Relaxed point defects in HgCd4S5 (R3m)

Each is one defect in a periodic cell, named by the atoms that it adds and removes. Nearby atoms may have rearranged, and its site needn't be the most stable one. Unless it was free, the lattice is the bulk crystal's, which may come from another functional.

One interstitial F atom (Cd64FHg16S80, charge -1), relaxed in r2SCAN+rVV10:
161
Lattice="-16.5768 0 0 -8.2884 -14.3559 0 -8.2884 4.7853 16.8995" pbc="T T T"
Hg -14.508 -10.77 0.016
Hg -20.725 -7.19 0.005
Hg -16.58 -7.179 0.016
Hg -12.435 -7.179 0.016
Hg -8.29 -7.19 0.006
Hg -18.644 -3.586 0.004
Hg -10.372 -3.585 0.005
Hg -6.219 -3.592 0.005
Hg -8.3 0.002 0.005
Hg -4.138 0.002 0.005
Hg -18.665 -10.777 0.075
Hg -10.349 -10.777 0.073
Hg -14.507 -3.574 0.076
S -22.793 -10.66 2.483
S -16.671 -0.055 2.483
S -12.339 -0.055 2.487
S -18.721 -10.809 2.6
S -14.506 -10.772 2.566
S -10.288 -10.81 2.599
S -20.706 -7.164 2.552
S -16.586 -7.172 2.566
S -12.429 -7.174 2.566
S -8.306 -7.166 2.552
S -18.655 -3.61 2.551
S -10.359 -3.61 2.552
S -6.219 -3.588 2.557
S -14.506 -3.503 2.601
S -8.27 0.008 2.552
S -4.165 0.009 2.552
Cd -24.719 -12.05 3.445
Cd -20.869 -12.049 3.447
Cd -16.608 -11.95 3.372
Cd -12.403 -11.948 3.371
Cd -18.655 -8.408 3.371
Cd -14.509 -8.372 3.376
Cd -10.36 -8.41 3.371
Cd -22.794 -8.331 3.381
Cd -20.724 -4.786 3.386
Cd -16.551 -4.762 3.372
Cd -12.462 -4.766 3.372
Cd -8.292 -4.787 3.386
Cd -18.69 -1.22 3.38
Cd -10.321 -1.221 3.383
Cd -6.218 -1.195 3.386
Cd -14.506 -1.026 3.449
F -14.509 1.197 4.224
S -16.559 -11.963 5.912
S -12.454 -11.961 5.911
S -22.793 -8.367 5.923
S -18.639 -8.361 5.911
S -14.506 -8.375 5.916
S -10.373 -8.358 5.911
S -20.726 -4.784 5.923
S -16.587 -4.804 5.912
S -12.427 -4.802 5.912
S -8.284 -4.785 5.924
S -18.659 -1.201 5.923
S -10.353 -1.204 5.925
S -6.217 -1.203 5.923
S -24.96 -11.909 5.995
S -20.632 -11.915 5.996
S -14.51 -1.303 5.997
Cd -14.511 1.195 6.571
Cd -16.581 -9.574 6.747
Cd -12.432 -9.573 6.747
Cd -14.507 -5.98 6.747
Cd -24.881 -9.537 6.776
Cd -20.709 -9.543 6.776
Cd -22.794 -5.984 6.763
Cd -18.654 -5.984 6.752
Cd -10.36 -5.98 6.753
Cd -20.723 -2.395 6.764
Cd -16.604 -2.424 6.778
Cd -12.415 -2.42 6.776
Cd -8.289 -2.396 6.764
Cd -18.687 1.191 6.776
Cd -10.327 1.188 6.777
Cd -6.218 1.191 6.753
S -14.507 1.196 9.192
S -24.862 -9.556 9.313
S -20.724 -9.559 9.313
S -16.579 -9.574 9.284
S -12.43 -9.574 9.284
S -22.793 -5.975 9.297
S -18.652 -5.983 9.29
S -14.505 -5.981 9.285
S -10.358 -5.981 9.29
S -20.729 -2.4 9.298
S -16.593 -2.399 9.315
S -12.419 -2.398 9.314
S -8.28 -2.4 9.298
S -18.661 1.185 9.313
S -10.349 1.184 9.314
S -6.216 1.191 9.29
Cd -26.932 -10.772 10.122
Cd -22.795 -10.806 10.094
Cd -18.655 -10.773 10.121
Cd -14.505 -10.77 10.118
Cd -24.864 -7.17 10.139
Cd -20.724 -7.172 10.138
Cd -16.578 -7.181 10.118
Cd -12.433 -7.18 10.118
Cd -18.66 -3.596 10.139
Cd -14.506 -3.585 10.122
Cd -10.353 -3.593 10.139
Cd -20.729 -0.01 10.139
Cd -16.546 0.016 10.094
Cd -12.468 0.018 10.093
Cd -8.282 -0.01 10.14
Cd -22.794 -3.592 10.155
S -22.792 -10.773 12.64
S -14.503 -10.768 12.65
S -16.575 -7.18 12.65
S -12.431 -7.179 12.649
S -16.572 0.001 12.641
S -12.437 0.002 12.639
S -26.935 -10.768 12.659
S -18.647 -10.769 12.658
S -24.858 -7.17 12.668
S -20.726 -7.17 12.668
S -26.925 -3.589 12.668
S -22.791 -3.591 12.689
S -18.659 -3.59 12.669
S -14.503 -3.59 12.658
S -24.859 -0.012 12.669
S -20.724 -0.011 12.669
Cd -26.933 -8.373 13.485
Cd -22.792 -8.388 13.491
Cd -18.652 -8.373 13.484
Cd -14.503 -8.377 13.49
Cd -24.865 -4.788 13.526
Cd -20.719 -4.789 13.526
Cd -16.58 -4.786 13.483
Cd -12.426 -4.786 13.484
Cd -22.792 -1.198 13.526
Cd -18.638 -1.193 13.492
Cd -14.504 -1.195 13.489
Cd -10.371 -1.192 13.491
Cd -20.721 2.386 13.485
Cd -16.573 2.389 13.49
Cd -12.435 2.389 13.488
Cd -8.286 2.385 13.484
S -31.081 -8.375 16.011
S -26.927 -8.357 16.005
S -22.794 -8.375 16.021
S -18.661 -8.357 16.004
S -28.989 -4.784 16.004
S -16.597 -4.784 16.004
S -26.94 -1.196 16.021
S -18.648 -1.196 16.022
S -14.506 -1.197 16.021
S -24.857 2.374 16.004
S -20.73 2.375 16.005
S -16.578 2.393 16.022
S -12.433 2.393 16.021
S -24.878 -4.791 16.052
S -20.71 -4.792 16.053
S -22.794 -1.181 16.053
Hg -14.507 -5.97 16.874
Hg -20.712 4.776 16.877
Hg -8.303 4.776 16.872

One interstitial O atom (Cd28Hg7OS35, charge -2), relaxed in r2SCAN+rVV10:
71
Lattice="-8.2884 -7.1779 0 2.0721 -10.7669 0 0 -2.3926 16.8995" pbc="T T T"
Hg -2.088 -10.777 0.015
Hg -6.249 -10.782 0.138
Hg -0.017 -7.176 0.119
Hg -2.117 -3.625 0.129
S -4.139 -14.13 2.444
S 1.854 -10.883 2.434
S -3.964 -7.309 2.439
S -2.081 -10.759 2.547
S -6.32 -10.554 2.628
S 0.226 -7.199 2.616
S -2.229 -3.783 2.626
Cd -0.103 -12.137 3.337
Cd -4.25 -11.807 3.338
Cd -1.888 -8.36 3.343
Cd -0.012 -4.785 3.358
Cd -5.947 -15.712 3.479
Cd -6.243 -8.052 3.489
Cd -4.426 -4.963 3.493
O -4.157 -16.748 4.198
S -4.111 -12.002 5.891
S 0.006 -11.92 5.89
S -2.136 -8.397 5.894
S -0.007 -4.791 5.909
S -6.376 -15.459 6.053
S -6.248 -8.55 6.052
S -3.995 -4.719 6.059
Cd -4.157 -16.753 6.402
Cd -6.212 -13.096 6.771
Cd -2.021 -13.124 6.776
Cd -4.154 -9.643 6.776
Cd -0.076 -9.555 6.779
Cd -2.02 -6.032 6.774
Cd -0.074 -2.431 6.781
S -4.148 -16.758 9.104
S -6.207 -13.128 9.322
S -2.089 -13.144 9.326
S -4.136 -9.577 9.326
S -0.02 -9.601 9.329
S -2.06 -6.009 9.326
S -0.038 -2.402 9.33
Cd -4.152 -14.431 10.047
Cd -6.161 -17.919 10.06
Cd -6.228 -10.742 10.137
Cd -4.203 -7.151 10.063
Cd 0.027 -7.197 10.099
Cd -2.103 -3.612 10.123
Cd -2.084 -10.772 10.176
S -6.212 -17.942 12.611
S -4.152 -14.394 12.595
S -4.161 -7.183 12.613
S -0.007 -7.19 12.627
S -0.005 -14.351 12.655
S -6.238 -10.768 12.671
S -2.107 -10.774 12.694
Cd -6.226 -15.558 13.488
Cd -2.073 -15.564 13.48
Cd -4.179 -12.018 13.476
Cd 0.002 -11.947 13.475
Cd -6.224 -8.368 13.51
Cd -2.084 -8.364 13.487
Cd -0.018 -4.811 13.496
S -2.053 -15.559 15.986
S -6.266 -15.524 15.995
S -4.192 -12.028 15.987
S -0.038 -11.927 15.985
S -6.246 -8.387 16.021
S -2.056 -8.381 15.997
S -0.048 -4.866 16.004
Hg -4.178 -16.73 16.876
Hg -4.143 -9.613 16.867
Hg -0.067 -2.458 16.856

One interstitial O atom (Cd28Hg7OS35, charge -1, atomic moments summing to 0.8 μB), relaxed in r2SCAN+rVV10:
71
Lattice="-8.2884 -7.1779 0 2.0721 -10.7669 0 0 -2.3926 16.8995" pbc="T T T"
Hg -6.246 -10.772 0.108
Hg -0.006 -7.187 0.086
Hg -2.113 -3.62 0.105
S 1.867 -10.869 2.442
S -4.159 -14.15 2.453
S -2.1 -10.752 2.537
S -4.04 -7.262 2.502
S -6.319 -10.588 2.614
S 0.164 -7.21 2.607
S -2.205 -3.744 2.612
Cd -0.113 -12.105 3.349
Cd -5.995 -15.685 3.407
Cd -4.246 -11.818 3.358
Cd -1.94 -8.375 3.379
Cd -0.021 -4.788 3.371
Cd -6.277 -8.126 3.472
Cd -4.382 -4.891 3.485
O -4.175 -16.751 4.163
S -4.107 -11.993 5.897
S 0.011 -11.937 5.892
S -2.1 -8.391 5.917
S 0.008 -4.803 5.912
S -6.294 -15.493 5.967
S -6.229 -8.54 6.017
S -4.003 -4.724 6.031
Cd -4.111 -16.779 6.459
Cd -6.193 -13.11 6.765
Cd -2.027 -13.128 6.791
Cd -4.13 -9.631 6.789
Cd -0.029 -9.572 6.762
Cd -2.017 -6.02 6.794
Cd -0.058 -2.434 6.782
S -4.148 -16.757 9.124
S -6.214 -13.151 9.306
S -2.086 -13.144 9.329
S -4.142 -9.578 9.327
S -0.007 -9.589 9.303
S -2.068 -6.004 9.331
S -0.027 -2.401 9.322
Cd -6.166 -17.924 10.071
Cd -4.15 -14.424 10.065
Cd -6.229 -10.761 10.137
Cd -4.201 -7.157 10.08
Cd 0.013 -7.196 10.121
Cd -2.096 -3.605 10.13
Cd -2.076 -10.763 10.166
S -6.211 -17.94 12.619
S -4.155 -14.385 12.612
S -4.161 -7.186 12.627
S -0.016 -7.194 12.65
S -0.009 -14.353 12.661
S -6.236 -10.775 12.672
S -2.101 -10.769 12.689
Cd -6.227 -15.557 13.489
Cd -2.078 -15.565 13.478
Cd -4.17 -12.007 13.481
Cd 0.003 -11.949 13.463
Cd -6.226 -8.375 13.499
Cd -2.092 -8.369 13.506
Cd -0.02 -4.808 13.492
S -2.064 -15.563 15.997
S -6.262 -15.523 16.006
S -4.186 -12.001 16.008
S -0.036 -11.934 15.985
S -6.259 -8.386 16.024
S -2.074 -8.392 16.031
S -0.045 -4.86 16.008
Hg -0.073 -2.459 16.843
Hg -4.177 -16.735 16.855
Hg -2.084 -13.171 16.892
Hg -4.172 -9.594 16.873

One interstitial O atom (Cd28Hg7OS35, charge +1, atomic moments summing to 0.7 μB), loosely relaxed in r2SCAN+rVV10:
71
Lattice="-8.2884 -7.1779 0 2.0721 -10.7669 0 0 -2.3926 16.8995" pbc="T T T"
Hg -2.064 -10.812 0.022
Hg -0.028 -7.2 0.012
Hg -6.234 -17.561 0.22
Hg -2.504 -3.841 0.28
S -4.179 -14.358 2.511
S -6.25 -10.764 2.494
S -2.113 -10.758 2.54
S -4.174 -7.17 2.525
S -0.026 -7.182 2.536
S -6.228 -17.931 2.67
S -2.123 -3.609 2.703
Cd -4.193 -11.966 3.35
Cd -6.24 -15.498 3.441
Cd -0.062 -11.935 3.407
Cd -6.196 -8.413 3.403
Cd -2.105 -8.364 3.371
Cd -4.247 -4.82 3.448
Cd 0.022 -4.804 3.399
S -6.239 -15.531 5.949
S -0.022 -11.967 5.922
S -4.179 -11.946 5.874
S -6.227 -8.368 5.919
S -2.087 -8.368 5.888
S -0.017 -4.784 5.918
S -4.187 -4.788 5.951
Cd -2.118 -13.142 6.717
Cd -4.148 -9.566 6.736
Cd -0.028 -9.574 6.734
Cd -2.093 -5.985 6.732
Cd -0.01 -2.39 6.737
Cd -4.183 -16.756 6.778
Cd -6.226 -13.134 6.77
S -2.138 -13.129 9.239
S -4.158 -16.751 9.301
S -6.225 -13.149 9.296
S -4.121 -9.55 9.261
S -0.01 -9.608 9.257
S -2.078 -5.984 9.26
S 0.003 -2.396 9.264
Cd -0.009 -7.22 10.031
Cd -2.128 -3.56 9.969
Cd -6.225 -17.958 10.101
Cd -4.161 -14.362 10.116
Cd -2.08 -10.768 10.129
Cd -6.186 -10.741 10.062
Cd -4.147 -7.168 10.102
S -0.05 -14.316 12.499
S -6.212 -17.946 12.638
S -6.152 -10.755 12.617
S -4.152 -7.188 12.642
S 0.018 -7.242 12.577
S -4.108 -14.379 12.653
S -2.054 -10.758 12.664
Cd 0.006 -4.788 12.971
Cd -6.183 -15.557 13.445
Cd -4.103 -11.995 13.447
Cd 0.023 -11.981 13.436
Cd -2.073 -8.354 13.441
Cd -2.009 -15.573 13.451
Cd -6.229 -8.373 13.453
O -0.694 -4.695 15.101
S -2.111 -15.577 15.997
S -6.275 -15.542 15.986
S -4.127 -11.993 15.989
S -0.028 -11.981 15.984
S -6.214 -8.409 16.003
S -2.08 -8.377 15.992
S -0.168 -4.731 16.553
Hg -6.22 -13.139 16.798
Hg -4.221 -16.741 16.864
Hg -4.138 -9.633 16.893

One interstitial O atom (Cd64Hg16OS80, charge +2), loosely relaxed in r2SCAN+rVV10:
161
Lattice="-16.5768 0 0 -8.2884 -14.3559 0 -8.2884 4.7853 16.8995" pbc="T T T"
Hg -16.565 -14.351 0.01
Hg -18.647 -10.778 0.014
Hg -14.512 -10.781 0.008
Hg -10.394 -10.764 0.025
Hg -20.739 -7.235 0.004
Hg -16.558 -7.195 0.021
Hg -12.434 -7.18 0.006
Hg -8.29 -7.177 0.002
Hg -10.375 -3.611 0.011
Hg -12.403 -0.011 0.023
Hg -4.136 -0.008 0.012
Hg -8.292 -14.073 0.227
Hg -2.455 -3.832 0.283
S -22.81 -10.774 2.535
S -18.663 -10.764 2.548
S -14.517 -10.769 2.545
S -20.733 -7.178 2.542
S -16.59 -7.174 2.549
S -12.45 -7.17 2.54
S -8.306 -7.179 2.536
S -14.522 -3.583 2.523
S -10.381 -3.586 2.543
S -6.234 -3.589 2.536
S -8.298 0.002 2.545
S -4.158 -0.002 2.546
S -10.376 -10.768 2.556
S -12.448 -0.001 2.55
S -18.687 -3.612 2.722
S -16.581 0.028 2.704
Cd -20.737 -11.961 3.38
Cd -16.591 -11.963 3.382
Cd -12.455 -11.966 3.393
Cd -22.816 -8.378 3.368
Cd -18.662 -8.375 3.389
Cd -14.515 -8.378 3.378
Cd -10.382 -8.364 3.381
Cd -16.539 -4.805 3.427
Cd -12.459 -4.779 3.381
Cd -8.313 -4.787 3.377
Cd -14.48 -1.228 3.431
Cd -10.369 -1.196 3.379
Cd -6.234 -1.2 3.387
Cd -24.881 -11.894 3.472
Cd -20.82 -4.828 3.475
Cd -18.695 -1.171 3.45
S -20.73 -11.962 5.903
S -16.582 -11.963 5.908
S -12.435 -11.965 5.915
S -22.818 -8.364 5.89
S -18.653 -8.372 5.91
S -14.503 -8.368 5.902
S -10.36 -8.367 5.906
S -16.578 -4.789 5.945
S -12.437 -4.786 5.908
S -8.299 -4.794 5.901
S -14.502 -1.198 5.948
S -10.367 -1.202 5.903
S -6.221 -1.196 5.911
S -24.872 -11.946 5.978
S -20.744 -4.795 5.979
S -18.659 -1.197 5.967
Cd -20.746 -9.56 6.707
Cd -16.573 -9.567 6.732
Cd -12.432 -9.566 6.733
Cd -8.296 -2.403 6.729
Cd -10.369 1.191 6.728
Cd -6.224 1.197 6.747
Cd -24.875 -9.544 6.784
Cd -22.829 -5.994 6.784
Cd -18.652 -5.99 6.769
Cd -14.499 -5.985 6.764
Cd -10.372 -5.979 6.757
Cd -20.742 -2.39 6.781
Cd -16.577 -2.396 6.777
Cd -12.427 -2.403 6.764
Cd -18.664 1.201 6.784
Cd -14.501 1.198 6.77
S -20.772 -9.54 9.232
S -24.858 -9.566 9.311
S -16.561 -9.568 9.264
S -12.4 -9.555 9.265
S -22.796 -5.988 9.309
S -18.644 -5.985 9.299
S -14.495 -5.982 9.294
S -10.355 -5.984 9.291
S -20.723 -2.395 9.308
S -16.574 -2.396 9.304
S -12.426 -2.398 9.296
S -8.288 -2.433 9.259
S -18.647 1.195 9.311
S -14.501 1.196 9.3
S -10.358 1.188 9.261
S -6.215 1.199 9.281
Cd -18.694 -10.738 9.965
Cd -8.288 -0.044 10.039
Cd -26.929 -10.768 10.124
Cd -22.79 -10.773 10.135
Cd -14.468 -10.748 10.058
Cd -24.869 -7.177 10.135
Cd -20.718 -7.174 10.128
Cd -16.568 -7.181 10.105
Cd -12.426 -7.174 10.124
Cd -22.792 -3.596 10.127
Cd -18.648 -3.593 10.124
Cd -14.5 -3.59 10.123
Cd -10.362 -3.597 10.129
Cd -20.725 0 10.115
Cd -16.572 -0.005 10.126
Cd -12.427 -0.003 10.105
S -18.692 -10.725 12.498
S -31.012 -10.75 12.618
S -16.559 -7.175 12.65
S -24.836 -0.066 12.59
S -28.999 -7.183 12.668
S -24.849 -7.185 12.675
S -20.7 -7.191 12.668
S -26.928 -3.582 12.674
S -22.784 -3.606 12.667
S -18.646 -3.595 12.664
S -14.497 -3.593 12.665
S -20.705 -0.007 12.656
S -16.563 -0.002 12.666
S -12.43 -0.005 12.651
S -18.624 3.586 12.667
S -14.46 3.571 12.677
Cd -8.278 2.395 12.975
Cd -26.923 -8.378 13.476
Cd -22.774 -8.388 13.474
Cd -18.614 -8.39 13.452
Cd -14.503 -8.367 13.468
Cd -24.86 -4.792 13.48
Cd -20.709 -4.801 13.481
Cd -16.571 -4.783 13.473
Cd -12.424 -4.786 13.469
Cd -22.758 -1.218 13.467
Cd -18.631 -1.204 13.474
Cd -14.497 -1.203 13.486
Cd -10.356 -1.174 13.455
Cd -20.678 2.372 13.473
Cd -16.545 2.392 13.469
Cd -12.36 2.376 13.472
O -8.993 2.479 15.09
S -31.08 -8.411 16.024
S -26.934 -8.381 16.019
S -22.779 -8.383 16.019
S -18.641 -8.377 16.006
S -29.018 -4.823 16.016
S -24.868 -4.787 16.024
S -20.736 -4.781 16.021
S -16.599 -4.793 16.016
S -26.931 -1.215 16.016
S -22.796 -1.18 16.01
S -18.651 -1.203 16.013
S -14.495 -1.202 16.025
S -20.746 2.384 16.021
S -16.612 2.401 16.014
S -12.443 2.383 16.023
S -25.048 2.447 16.541
Hg -22.845 1.218 16.819
Hg -14.544 -5.979 16.894
Hg -14.564 1.197 16.888

One interstitial Be atom (BeCd28Hg7S35, charge +2), loosely relaxed in r2SCAN+rVV10:
71
Lattice="-8.2884 -7.1779 0 2.0721 -10.7669 0 0 -2.3926 16.8995" pbc="T T T"
Hg -6.074 -10.946 0.136
Hg -2.305 -10.427 0.128
Hg -4.167 -7.246 0.128
Hg -7.902 -7.129 0.132
Hg -2.264 -3.959 0.107
Hg -4.419 -14.5 0.177
Hg -0.016 -6.867 0.184
S -6.23 -17.919 2.581
S -4.128 -14.297 2.6
S -2.118 -10.758 2.579
S -6.318 -10.744 2.576
S -4.169 -7.175 2.602
S -0.006 -7.231 2.606
S -2.086 -3.608 2.563
Cd -0.025 -11.966 3.364
Cd -4.216 -11.891 3.448
Cd -6.177 -15.546 3.473
Cd -6.25 -8.352 3.464
Cd -2.115 -8.39 3.473
Cd -4.143 -4.783 3.456
Cd -0.058 -4.83 3.473
S -4.169 -11.954 5.942
S -0.016 -11.958 5.879
S -6.228 -15.549 5.964
S -6.222 -8.374 5.957
S -2.086 -8.375 5.964
S -4.166 -4.785 5.951
S -0.014 -4.786 5.963
Cd -2.08 -13.147 6.746
Cd -4.157 -16.752 6.8
Cd -6.227 -13.158 6.799
Cd -4.156 -9.573 6.805
Cd -0.012 -9.589 6.775
Cd -2.092 -5.982 6.784
Cd -0.025 -2.379 6.754
S -4.161 -16.756 9.317
S -6.214 -13.164 9.316
S -2.085 -13.155 9.266
S -4.154 -9.574 9.321
S -0.01 -9.568 9.297
S -2.08 -5.995 9.298
S -0.008 -2.386 9.272
Cd -2.082 -3.591 10.038
Cd -6.238 -17.955 10.102
Cd -4.134 -14.362 10.097
Cd -6.238 -10.768 10.09
Cd -2.072 -10.777 10.091
Cd -4.153 -7.178 10.099
Cd -0.003 -7.177 10.098
S -6.253 -17.968 12.649
S -4.125 -14.384 12.647
S -6.237 -10.772 12.636
S -2.071 -10.788 12.637
S -4.141 -7.177 12.644
S 0.002 -7.156 12.648
S -2.075 -3.602 12.576
Cd -6.219 -15.566 13.329
Cd -4.155 -11.981 13.34
Cd -6.227 -8.374 13.35
Cd -2.061 -8.384 13.346
Cd -2.052 -15.57 13.442
Cd -0.024 -11.997 13.439
Cd -0.008 -4.772 13.447
S -6.244 -15.591 15.92
Be -0.006 -14.371 15.853
S -4.33 -11.931 15.91
S -2.095 -8.57 15.915
S -6.065 -8.284 15.918
S -1.806 -15.356 15.997
S 0.03 -12.325 15.994
S -0.289 -4.666 16.012

One interstitial Be atom (BeCd28Hg7S35), loosely relaxed in r2SCAN+rVV10:
71
Lattice="-8.2884 -7.1779 0 2.0721 -10.7669 0 0 -2.3926 16.8995" pbc="T T T"
Hg -1.91 -10.979 0.046
Hg -8.029 -7.005 0.038
Hg -1.804 -3.541 0.031
Hg -6.324 -10.986 0.094
Hg -0.335 -7.334 0.072
Be -4.167 -6.536 0.227
S -4.151 -6.797 2.342
S -2.104 -10.554 2.542
S -6.217 -17.732 2.573
S -4.171 -14.137 2.554
S -6.205 -10.565 2.569
S -0.031 -6.982 2.592
S -2.037 -3.356 2.59
Cd -6.144 -8.113 3.259
Cd -2.169 -8.119 3.306
Cd -6.228 -15.339 3.404
Cd -4.146 -11.782 3.43
Cd -0.01 -11.732 3.404
Cd 0 -4.586 3.428
Cd -4.14 -4.501 3.406
S -6.181 -8.278 5.809
S -6.234 -15.427 5.941
S 0.012 -11.816 5.939
S -2.106 -8.252 5.861
S -4.144 -4.656 5.934
S -4.145 -11.855 5.959
S -0.003 -4.659 5.954
Cd -4.151 -16.673 6.684
Cd 0.036 -2.246 6.745
Cd -6.229 -13.041 6.8
Cd -2.047 -13.032 6.78
Cd -4.144 -9.455 6.777
Cd -0.036 -9.423 6.783
Cd -2.077 -5.88 6.766
S -4.149 -16.789 9.208
S -6.258 -13.099 9.332
S -2.056 -13.084 9.311
S -4.133 -9.533 9.31
S 0.003 -9.519 9.332
S -2.067 -5.94 9.302
S 0.011 -2.338 9.287
Cd -4.149 -14.375 9.923
Cd -4.14 -7.136 10.138
Cd -2.061 -3.544 10.134
Cd -6.208 -17.908 10.184
Cd -6.215 -10.701 10.175
Cd -2.065 -10.705 10.21
Cd -0.021 -7.143 10.222
S -4.167 -14.535 12.418
S -6.165 -17.993 12.726
S -6.18 -10.754 12.724
S -4.127 -7.172 12.667
S -2.068 -3.594 12.672
S -2.096 -10.772 12.762
S -0.054 -7.217 12.767
Cd -4.154 -12.158 13.325
Cd -6.204 -15.569 13.534
Cd -2.099 -15.535 13.519
Cd 0.015 -11.978 13.524
Cd 0.011 -4.793 13.512
Cd -6.135 -8.367 13.631
Cd -2.15 -8.384 13.673
S -4.147 -13.406 15.572
S -1.911 -15.752 16.036
S 0.171 -4.649 16.049
S -6.527 -15.754 16.052
S 0.067 -12.051 16.067
S -2.341 -8.326 16.242
S -5.932 -8.186 16.19
Hg -4.211 -11.035 16.402
Hg -4.241 -16.503 16.872

One interstitial Be atom (BeCd28Hg7S35, charge +1, atomic moments summing to 0.7 μB), relaxed in r2SCAN+rVV10:
71
Lattice="-8.2884 -7.1779 0 2.0721 -10.7669 0 0 -2.3926 16.8995" pbc="T T T"
Hg -6.401 -11.034 0.115
Hg -1.832 -10.97 0.103
Hg -0.252 -7.355 0.126
Hg -8.076 -7.081 0.059
Hg -1.893 -3.533 0.052
Be -4.14 -6.32 0.308
S -4.14 -6.842 2.322
S -4.162 -14.176 2.543
S -6.224 -17.75 2.575
S -6.19 -10.574 2.562
S -2.101 -10.568 2.563
S -0.015 -6.974 2.604
S -2.053 -3.386 2.588
Cd -6.164 -8.132 3.287
Cd -2.133 -8.135 3.335
Cd -6.224 -15.359 3.42
Cd -4.146 -11.814 3.433
Cd -0.011 -11.758 3.431
Cd 0.013 -4.572 3.445
Cd -4.145 -4.528 3.441
S -6.178 -8.279 5.818
S -6.233 -15.434 5.943
S 0.009 -11.831 5.949
S -2.107 -8.257 5.867
S -4.148 -4.673 5.944
S -4.146 -11.866 5.952
S -0.001 -4.665 5.956
Cd -4.16 -16.679 6.708
Cd -6.228 -13.049 6.806
Cd -2.055 -13.041 6.788
Cd -4.145 -9.468 6.776
Cd -0.034 -9.431 6.782
Cd -2.072 -5.884 6.773
Cd 0.038 -2.253 6.75
S -4.148 -16.778 9.229
S -6.252 -13.103 9.339
S -2.066 -13.093 9.317
S -4.138 -9.538 9.307
S 0.01 -9.52 9.326
S -2.069 -5.943 9.304
S 0.009 -2.341 9.287
Cd -4.152 -14.372 9.955
Cd -4.14 -7.144 10.122
Cd -2.063 -3.546 10.113
Cd -6.209 -17.913 10.17
Cd -6.221 -10.703 10.163
Cd -2.06 -10.704 10.174
Cd -0.022 -7.143 10.199
S -4.166 -14.526 12.472
S -6.16 -18.004 12.719
S -6.187 -10.754 12.724
S -2.082 -10.765 12.736
S -4.125 -7.178 12.662
S -2.056 -3.595 12.657
S -0.057 -7.218 12.752
Cd -4.139 -12.135 13.249
Cd -6.228 -15.587 13.479
Cd -2.069 -15.543 13.462
Cd 0.015 -11.981 13.485
Cd 0.012 -4.802 13.483
Cd -6.133 -8.368 13.598
Cd -2.142 -8.386 13.633
S -4.128 -13.146 15.652
S -6.467 -15.751 16.015
S -1.967 -15.701 16.003
S 0.088 -12.035 16.033
S 0.114 -4.699 16.035
S -2.331 -8.382 16.232
S -5.916 -8.255 16.203
Hg -4.315 -10.855 16.35
Hg -4.223 -16.485 16.885

One interstitial Fe atom (Cd28FeHg7S35, charge +2, atomic moments summing to 3.7 μB), loosely relaxed in r2SCAN+rVV10:
71
Lattice="-8.2884 -7.1779 0 2.0721 -10.7669 0 0 -2.3926 16.8995" pbc="T T T"
Hg -6.219 -10.815 0.04
Hg -4.297 -14.408 0.098
Hg -2.222 -10.528 0.125
Hg -4.15 -7.215 0.096
Hg 0.019 -7.015 0.094
Hg -2.089 -3.792 0.079
Hg -6.003 -17.774 0.174
S -6.285 -10.753 2.533
S -6.223 -17.924 2.629
S -4.121 -14.315 2.566
S -2.09 -10.753 2.584
S -4.159 -7.177 2.587
S 0.001 -7.211 2.564
S -2.083 -3.592 2.562
Cd -6.185 -15.519 3.439
Cd -0.017 -11.971 3.399
Cd -4.196 -11.917 3.394
Cd -6.222 -8.381 3.439
Cd -2.087 -8.365 3.443
Cd -4.142 -4.785 3.427
Cd -0.031 -4.813 3.424
S -6.223 -15.538 5.939
S -4.152 -11.962 5.907
S -0.017 -11.964 5.916
S -6.24 -8.387 5.946
S -2.085 -8.361 5.948
S -4.155 -4.783 5.936
S -0.021 -4.787 5.931
Cd -4.155 -16.755 6.746
Cd -4.156 -9.577 6.748
Cd -0.007 -9.572 6.741
Cd -2.085 -13.158 6.762
Cd -6.223 -13.142 6.754
Cd -2.087 -5.975 6.787
Cd -0.029 -2.4 6.771
S -4.153 -16.765 9.274
S -6.23 -13.17 9.279
S -2.081 -13.174 9.305
S -4.163 -9.594 9.274
S -0.011 -9.582 9.272
S -2.089 -5.987 9.327
S -0.024 -2.412 9.313
Cd -6.227 -17.95 10.061
Cd -4.164 -14.379 10.062
Cd -6.226 -10.789 10.082
Cd -2.082 -10.77 10.064
Cd -4.167 -7.211 10.066
Cd -0.001 -7.197 10.074
Cd -2.09 -3.601 10.076
S -6.202 -17.965 12.608
S -4.188 -14.363 12.608
S -6.219 -10.794 12.622
S -2.112 -10.777 12.61
S -4.171 -7.244 12.612
S -0.03 -7.232 12.62
S -2.091 -3.621 12.79
Cd -2.234 -15.673 13.409
Cd -6.237 -15.585 13.395
Cd -4.15 -11.991 13.42
Cd -0.016 -11.831 13.417
Cd -6.241 -8.425 13.429
Cd -2.099 -8.4 13.432
Cd 0.108 -4.897 13.45
Fe -0.118 -14.367 15.167
S -6.226 -15.547 15.943
S -2.005 -15.458 15.995
S 0.03 -12.099 15.995
S -4.252 -11.938 15.959
S -2.083 -8.472 15.97
S -6.117 -8.31 15.962
S -0.132 -4.664 16.008
